Relaxed surfaces of ZrHfAs (Pnnm)

Miller indices refer to the conventional cell with roughly a = 12.5 Å, b = 15.4 Å, c = 3.7 Å. A slab's termination, or an adsorbate's site, needn't be the most stable one. Unless it was free, the lattice is the bulk crystal's, which may come from another functional.

A (100) slab with H added as an adsorbate (As24HHf24Zr24), relaxed in r2SCAN with the first 36 atoms held:
73
Lattice="7.4513 0 0 0 15.4415 0 0 0 27.69" pbc="T T F"
As 1.863 14.097 6.408
As 5.588 14.097 6.408
As 1.863 2.315 7.086
As 5.588 2.315 7.086
Zr 0 12.355 7.167
Zr 3.726 12.355 7.167
Zr 0 0.364 7.533
Zr 3.726 0.364 7.533
Hf 0 8.994 8.06
Hf 3.726 8.994 8.06
Zr 0 3.834 8.263
Zr 3.726 3.834 8.263
Hf 1.863 6.565 8.363
Hf 5.588 6.565 8.363
As 1.863 10.992 8.657
As 5.588 10.992 8.657
Hf 1.863 13.842 9.215
Hf 5.588 13.842 9.215
Hf 1.863 1.605 9.824
Hf 5.588 1.605 9.824
As 1.863 4.447 10.2
As 5.588 4.447 10.2
Hf 1.863 8.85 10.439
Hf 5.588 8.85 10.439
Zr 0 11.496 10.655
Zr 3.726 11.496 10.655
Hf 0 6.434 10.828
Hf 3.726 6.434 10.828
Zr 0 15.12 11.486
Zr 3.726 15.12 11.486
Zr 0 3.18 11.85
Zr 3.726 3.18 11.85
As 1.863 13.123 11.86
As 5.588 13.123 11.86
As 0 9.081 12.444
As 3.726 9.081 12.444
As 1.865 1.359 12.738
As 5.586 1.359 12.738
As 0 5.396 13.337
As 3.726 5.401 13.331
Zr 1.862 10.904 13.345
Zr 5.589 10.904 13.345
Zr 1.863 7.399 13.706
Zr 5.589 7.399 13.706
Hf 1.861 14.162 14.362
Hf 5.591 14.162 14.362
Zr 1.87 3.767 14.541
Zr 5.581 3.767 14.541
Hf 0 1.148 14.725
Hf 3.726 1.128 14.736
As 0 12.168 14.992
As 3.726 12.175 14.994
Hf 0 9.323 15.368
Hf 3.726 9.326 15.365
Hf 0 6.121 15.982
Hf 3.726 6.109 15.979
As 0 3.269 16.533
As 3.726 3.228 16.56
Hf 0 14.305 16.825
Hf 3.726 14.295 16.814
Zr 1.859 11.564 16.934
Zr 5.593 11.564 16.934
Hf 1.818 1.248 17.141
Hf 5.633 1.248 17.141
Zr 1.862 8.084 17.657
Zr 5.589 8.084 17.657
Zr 1.868 4.638 18.019
Zr 5.584 4.638 18.019
H 0 0.49 18.078
As 0 10.038 18.106
As 3.726 10.036 18.097
As 0 6.372 18.789
As 3.726 6.378 18.782

A (100) slab with H added as an adsorbate (As24HHf24Zr24), relaxed in r2SCAN with the first 36 atoms held:
73
Lattice="7.4513 0 0 0 15.4415 0 0 0 27.69" pbc="T T F"
As 1.863 14.097 6.408
As 5.588 14.097 6.408
As 1.863 2.315 7.086
As 5.588 2.315 7.086
Zr 0 12.355 7.167
Zr 3.726 12.355 7.167
Zr 0 0.364 7.533
Zr 3.726 0.364 7.533
Hf 0 8.994 8.06
Hf 3.726 8.994 8.06
Zr 0 3.834 8.263
Zr 3.726 3.834 8.263
Hf 1.863 6.565 8.363
Hf 5.588 6.565 8.363
As 1.863 10.992 8.657
As 5.588 10.992 8.657
Hf 1.863 13.842 9.215
Hf 5.588 13.842 9.215
Hf 1.863 1.605 9.824
Hf 5.588 1.605 9.824
As 1.863 4.447 10.2
As 5.588 4.447 10.2
Hf 1.863 8.85 10.439
Hf 5.588 8.85 10.439
Zr 0 11.496 10.655
Zr 3.726 11.496 10.655
Hf 0 6.434 10.828
Hf 3.726 6.434 10.828
Zr 0 15.12 11.486
Zr 3.726 15.12 11.486
Zr 0 3.18 11.85
Zr 3.726 3.18 11.85
As 1.863 13.123 11.86
As 5.588 13.123 11.86
As 0 9.081 12.444
As 3.726 9.081 12.444
As 1.863 1.361 12.738
As 5.588 1.363 12.746
As 0 5.401 13.328
As 3.725 5.401 13.328
Zr 1.863 10.91 13.356
Zr 5.588 10.908 13.353
Zr 1.863 7.399 13.707
Zr 5.588 7.397 13.698
Hf 1.863 14.151 14.334
Hf 5.588 14.149 14.405
Zr 1.863 3.772 14.53
Zr 5.588 3.763 14.533
Hf 0.006 1.121 14.732
Hf 3.719 1.121 14.732
As 3.726 12.165 15.019
As 7.45 12.165 15.019
Hf 3.739 9.313 15.367
Hf 7.438 9.313 15.367
Hf 3.732 6.105 15.973
Hf 7.445 6.105 15.973
As 3.738 3.257 16.522
As 7.439 3.257 16.522
Hf 0.145 14.265 16.871
Hf 3.581 14.265 16.871
Zr 1.863 11.52 16.953
Zr 5.588 11.542 16.955
Hf 5.588 1.205 17.082
Hf 1.863 1.342 17.141
Zr 1.863 8.058 17.649
Zr 5.588 8.053 17.662
H 1.863 13.444 17.784
Zr 1.863 4.607 18.005
Zr 5.588 4.608 18.024
As 3.732 10.001 18.107
As 7.445 10.001 18.107
As 0.003 6.347 18.782
As 3.723 6.347 18.782

A (100) slab with OH added as an adsorbate (As24HHf24OZr24), relaxed in r2SCAN with the first 36 atoms held:
74
Lattice="7.4513 0 0 0 15.4415 0 0 0 27.69" pbc="T T F"
As 1.863 14.097 6.408
As 5.588 14.097 6.408
As 1.863 2.315 7.086
As 5.588 2.315 7.086
Zr 0 12.355 7.167
Zr 3.726 12.355 7.167
Zr 0 0.364 7.533
Zr 3.726 0.364 7.533
Hf 0 8.994 8.06
Hf 3.726 8.994 8.06
Zr 0 3.834 8.263
Zr 3.726 3.834 8.263
Hf 1.863 6.565 8.363
Hf 5.588 6.565 8.363
As 1.863 10.992 8.657
As 5.588 10.992 8.657
Hf 1.863 13.842 9.215
Hf 5.588 13.842 9.215
Hf 1.863 1.605 9.824
Hf 5.588 1.605 9.824
As 1.863 4.447 10.2
As 5.588 4.447 10.2
Hf 1.863 8.85 10.439
Hf 5.588 8.85 10.439
Zr 0 11.496 10.655
Zr 3.726 11.496 10.655
Hf 0 6.434 10.828
Hf 3.726 6.434 10.828
Zr 0 15.12 11.486
Zr 3.726 15.12 11.486
Zr 0 3.18 11.85
Zr 3.726 3.18 11.85
As 1.863 13.123 11.86
As 5.588 13.123 11.86
As 0 9.081 12.444
As 3.726 9.081 12.444
As 1.863 1.356 12.74
As 5.588 1.357 12.753
As 0 5.406 13.325
As 3.726 5.406 13.325
Zr 1.863 10.908 13.344
Zr 5.588 10.908 13.344
Zr 1.863 7.398 13.699
Zr 5.588 7.404 13.701
Hf 1.863 14.138 14.356
Hf 5.588 14.16 14.381
Zr 1.863 3.782 14.536
Zr 5.588 3.767 14.515
Hf 0.017 1.114 14.753
Hf 3.708 1.114 14.753
As 3.744 12.167 14.998
As 7.433 12.167 14.998
Hf 0.005 9.321 15.369
Hf 3.721 9.321 15.369
Hf 3.741 6.117 15.973
Hf 7.436 6.117 15.973
As 3.74 3.289 16.51
As 7.437 3.29 16.51
Zr 1.863 11.467 16.882
Hf 0.076 14.274 16.86
Hf 3.649 14.274 16.86
Zr 5.588 11.562 16.96
Hf 5.589 1.239 17.06
Hf 1.863 1.417 17.141
Zr 1.863 8.059 17.654
Zr 5.589 8.071 17.663
Zr 1.863 4.62 18.016
Zr 5.589 4.62 18.028
As 3.731 10.011 18.116
As 7.446 10.011 18.116
O 1.862 14.89 18.112
As 3.727 6.361 18.79
As 7.45 6.361 18.79
H 1.862 14.853 19.078

A (100) slab with OH added as an adsorbate (As24HHf24OZr24), relaxed in r2SCAN with the first 36 atoms held:
74
Lattice="7.4513 0 0 0 15.4415 0 0 0 27.69" pbc="T T F"
As 1.863 14.097 6.408
As 5.588 14.097 6.408
As 1.863 2.315 7.086
As 5.588 2.315 7.086
Zr 0 12.355 7.167
Zr 3.726 12.355 7.167
Zr 0 0.364 7.533
Zr 3.726 0.364 7.533
Hf 0 8.994 8.06
Hf 3.726 8.994 8.06
Zr 0 3.834 8.263
Zr 3.726 3.834 8.263
Hf 1.863 6.565 8.363
Hf 5.588 6.565 8.363
As 1.863 10.992 8.657
As 5.588 10.992 8.657
Hf 1.863 13.842 9.215
Hf 5.588 13.842 9.215
Hf 1.863 1.605 9.824
Hf 5.588 1.605 9.824
As 1.863 4.447 10.2
As 5.588 4.447 10.2
Hf 1.863 8.85 10.439
Hf 5.588 8.85 10.439
Zr 0 11.496 10.655
Zr 3.726 11.496 10.655
Hf 0 6.434 10.828
Hf 3.726 6.434 10.828
Zr 0 15.12 11.486
Zr 3.726 15.12 11.486
Zr 0 3.18 11.85
Zr 3.726 3.18 11.85
As 1.863 13.123 11.86
As 5.588 13.123 11.86
As 0 9.081 12.444
As 3.726 9.081 12.444
As 1.852 1.357 12.746
As 5.6 1.356 12.74
As 0.001 5.404 13.331
As 3.722 5.403 13.327
Zr 5.595 10.906 13.34
Zr 1.859 10.911 13.351
Zr 1.86 7.402 13.703
Zr 5.59 7.4 13.703
Hf 5.594 14.162 14.328
Hf 1.861 14.159 14.411
Zr 1.851 3.764 14.531
Zr 5.597 3.768 14.52
Hf 3.728 1.133 14.699
Hf 7.444 1.122 14.787
As 3.737 12.161 14.985
As 7.446 12.174 15.005
Hf 0.005 9.322 15.369
Hf 3.725 9.322 15.369
Hf 3.73 6.128 15.973
Hf 7.443 6.107 15.978
As 3.714 3.312 16.479
As 7.447 3.24 16.573
Hf 3.898 14.278 16.808
Zr 1.874 11.526 16.914
Zr 5.596 11.534 16.935
Hf 7.377 14.293 16.908
Hf 1.955 1.294 17.148
Hf 5.457 1.327 17.123
Zr 1.863 8.065 17.653
Zr 5.591 8.072 17.659
Zr 1.869 4.633 18.01
Zr 5.576 4.639 18.007
As 0.007 10.019 18.111
As 3.723 10.019 18.114
O 0.915 15.391 18.427
As 3.723 6.377 18.792
As 7.449 6.363 18.79
H 1.101 15.155 19.341
